Relaxed surfaces of Ca5Y2O8 (C2/m)

Miller indices refer to the conventional cell with roughly a = 11.7 Å, b = 6.8 Å, c = 5.8 Å, beta = 109.5°. A slab's termination, or an adsorbate's site, needn't be the most stable one. Unless it was free, the lattice is the bulk crystal's, which may come from another functional.

A (20-1) slab (15 Ca, 24 O and 6 Y atoms), relaxed in r2SCAN with the first 15 atoms held:
45
Lattice="6.8097 0 0 -3.4048 6.7108 0 0 0 27.6468" pbc="T T F"
O 0 6.657 12.486
O 0 0.012 12.702
Ca 1.702 1.656 12.725
Ca 5.107 1.656 12.725
O 3.405 3.301 12.748
Ca -1.661 5.012 12.725
Ca 1.661 5.012 12.725
O 0 3.367 12.964
O 1.559 1.818 15.15
O 5.25 1.818 15.15
Y 3.405 3.191 15.125
O -1.845 4.836 15.136
O 1.845 4.836 15.136
Ca 3.405 6.682 15.143
Y 0 3.463 15.161
O 0 3.343 7.643
Ca 1.671 1.73 7.944
Ca 5.139 1.73 7.944
Ca -1.672 4.95 7.943
Ca 1.672 4.95 7.943
O 3.405 3.341 8.007
O 0 6.658 8.003
O 0 0.026 8.055
Y 0 0.11 10.301
O 1.822 1.494 10.297
O 4.988 1.494 10.297
Ca 3.405 3.339 10.331
O -1.847 5.184 10.304
O 1.847 5.184 10.304
Y 0 6.566 10.278
O 3.405 3.295 17.318
O 0 3.359 17.545
Ca 1.735 1.66 17.571
Ca 5.075 1.66 17.571
Ca -1.691 4.997 17.567
Ca 1.691 4.997 17.567
O 3.405 6.619 17.629
O 3.405 0.043 17.82
O 1.504 1.432 19.898
O 5.305 1.432 19.898
O -1.535 5.209 19.904
O 1.535 5.209 19.904
Y 3.405 6.494 19.9
Y 3.405 0.147 19.96
Ca 0 3.318 19.981

A (221) slab (25 Ca, 40 O and 10 Y atoms), relaxed in r2SCAN:
75
Lattice="6.8068 0 0 -0.1571 13.5848 0 0 0 25.3008" pbc="T T F"
O 5.067 11.958 7.637
Ca 6.736 3.479 7.813
Ca 3.472 0.151 7.855
O 1.526 1.562 7.945
O 1.497 5.387 7.929
Ca 3.387 6.716 7.872
Y -0.032 6.916 7.878
O 5.099 8.572 7.932
O 5.318 1.546 7.98
O 5.255 5.377 7.963
O 1.654 8.558 7.998
Ca -0.084 10.305 7.966
Ca 3.42 10.334 7.966
O 1.594 11.966 7.971
Y 6.631 13.55 8.037
O 0.016 6.933 10.046
Y 1.787 1.879 10.132
O 0.202 0.218 10.235
O 3.313 0.284 10.214
Ca 5.121 1.765 10.234
O 0.038 3.489 10.215
Ca 1.694 5.173 10.255
Ca 5.104 5.158 10.276
O 3.358 6.878 10.269
Y 1.658 8.518 10.323
Ca 5.109 8.59 10.302
O 0.124 10.094 10.277
O 3.234 10.128 10.271
Ca 1.67 12.007 10.267
O 3.411 3.474 10.492
O 1.759 1.825 12.428
O 1.852 8.766 12.593
O 4.949 8.789 12.628
Ca -0.038 10.288 12.613
Y 3.446 10.39 12.56
O 1.692 12.002 12.628
Ca 0.084 0.113 12.65
Ca 3.488 0.113 12.65
O 5.127 1.81 12.673
Y 3.373 3.422 12.741
Ca 0.049 3.524 12.688
O 1.869 5.023 12.673
O 4.966 5.046 12.708
Ca 3.409 6.906 12.65
O 5.059 11.987 12.873
O 3.407 10.338 14.809
Ca 5.149 1.805 15.034
O 3.585 3.684 15.029
O 6.694 3.718 15.024
Ca 1.71 5.221 14.998
Y 5.161 5.294 14.978
O 3.46 6.933 15.032
Ca 5.124 8.639 15.046
Ca 1.714 8.653 15.024
O 6.774 0.008 15.066
O -0.027 10.323 15.085
Ca 1.698 12.046 15.067
O 3.505 13.527 15.087
Y 5.032 11.933 15.169
O -0.004 6.879 15.255
Y 0.188 0.261 17.264
O 5.224 1.845 17.33
Ca 0.095 3.507 17.334
Ca 3.398 3.478 17.335
O 5.164 5.254 17.303
O 1.563 8.434 17.338
O 1.5 12.265 17.321
Ca 3.503 0.076 17.446
O 1.72 5.24 17.369
Y 0.044 6.896 17.423
Ca 3.432 7.096 17.429
O 5.321 8.425 17.372
O 5.292 12.249 17.356
Ca 0.083 10.333 17.488
O 1.752 1.854 17.664

A (111) slab (30 Ca, 48 O and 12 Y atoms), relaxed in r2SCAN:
90
Lattice="8.9956 0 0 -2.4586 13.3898 0 0 0 26.3084" pbc="T T F"
Ca 7.912 3.308 7.641
O 6.793 1.561 8.218
O 6.238 4.454 8.257
O 5.492 8.018 8.283
O 4.892 11.308 8.347
Ca 4.558 6.058 8.573
Ca 3.288 12.716 8.574
Y 3.929 9.485 8.658
O 3.132 3.976 8.817
O 1.943 10.714 8.81
Y 4.981 2.759 8.875
O 2.635 7.41 9.14
O 3.865 0.774 9.179
Ca 1.997 2.069 9.612
O 0.003 3.39 9.642
Ca 1.487 5.439 9.59
Ca 0.84 8.836 9.551
Ca 0.217 12.03 9.587
O 0.725 0.145 10.125
O -0.479 6.785 10.081
Y 6.611 8.179 10.135
O -1.069 10.115 10.058
Y 7.779 1.379 10.284
Ca 5.931 11.486 10.264
Ca 7.094 4.869 10.387
O 5.963 2.703 10.836
O 5.393 6.346 10.778
O 4.791 9.412 10.758
O 4.11 13.059 10.805
Ca 3.389 7.558 11.292
Ca 4.563 0.743 11.373
O 1.839 5.605 11.847
O 1.276 8.696 11.838
O 2.463 2.017 11.864
O 0.611 12.352 11.882
Ca 0.73 3.53 12.314
Y 0.043 6.961 12.295
Ca -0.516 10.201 12.295
Y 1.248 0.213 12.362
O 8.379 1.575 12.444
O 7.149 8.217 12.46
O 7.81 4.93 12.676
O 6.565 11.648 12.735
Ca 5.904 6.321 13.133
Ca 6.503 2.92 13.154
Ca 5.274 9.615 13.154
Ca 4.644 12.909 13.175
O 5.196 0.909 13.633
O 3.982 7.581 13.573
O 3.398 11.012 13.849
O 4.627 4.265 13.864
Y 2.762 5.626 13.947
Ca 3.28 2.31 13.994
Ca 2.068 9.029 14.014
Y 1.509 12.268 14.013
O 1.548 3.822 14.444
O 0.941 6.878 14.426
O 2.172 0.235 14.462
O 0.275 10.534 14.47
Ca -0.552 5.097 14.936
Ca -1.837 11.671 15.016
O 7.043 3.136 15.473
O 6.437 6.17 15.503
O 5.154 12.884 15.53
O 5.757 9.817 15.55
Ca 5.912 0.971 15.922
Y 5.227 4.46 16.024
Ca 4.616 7.744 16.044
O 3.286 5.694 16.184
Y 3.936 11.051 16.174
O 2.031 12.445 16.228
O 2.621 9.114 16.251
Ca 2.523 0.401 16.719
O 4.008 2.449 16.666
Ca 2.013 3.771 16.696
Ca 1.335 7.2 16.721
Ca 0.712 10.394 16.757
O 0.146 5.066 17.13
O -1.083 11.819 17.168
Y 8.025 3.081 17.433
O 0.878 1.863 17.492
O -0.391 8.516 17.498
Ca 7.26 6.514 17.735
Y 6.619 9.745 17.65
Ca 5.99 13.172 17.736
O 5.655 7.922 17.962
O 5.056 11.211 18.025
O 6.768 1.385 18.051
O 6.213 4.279 18.09
Ca 5.094 2.532 18.668
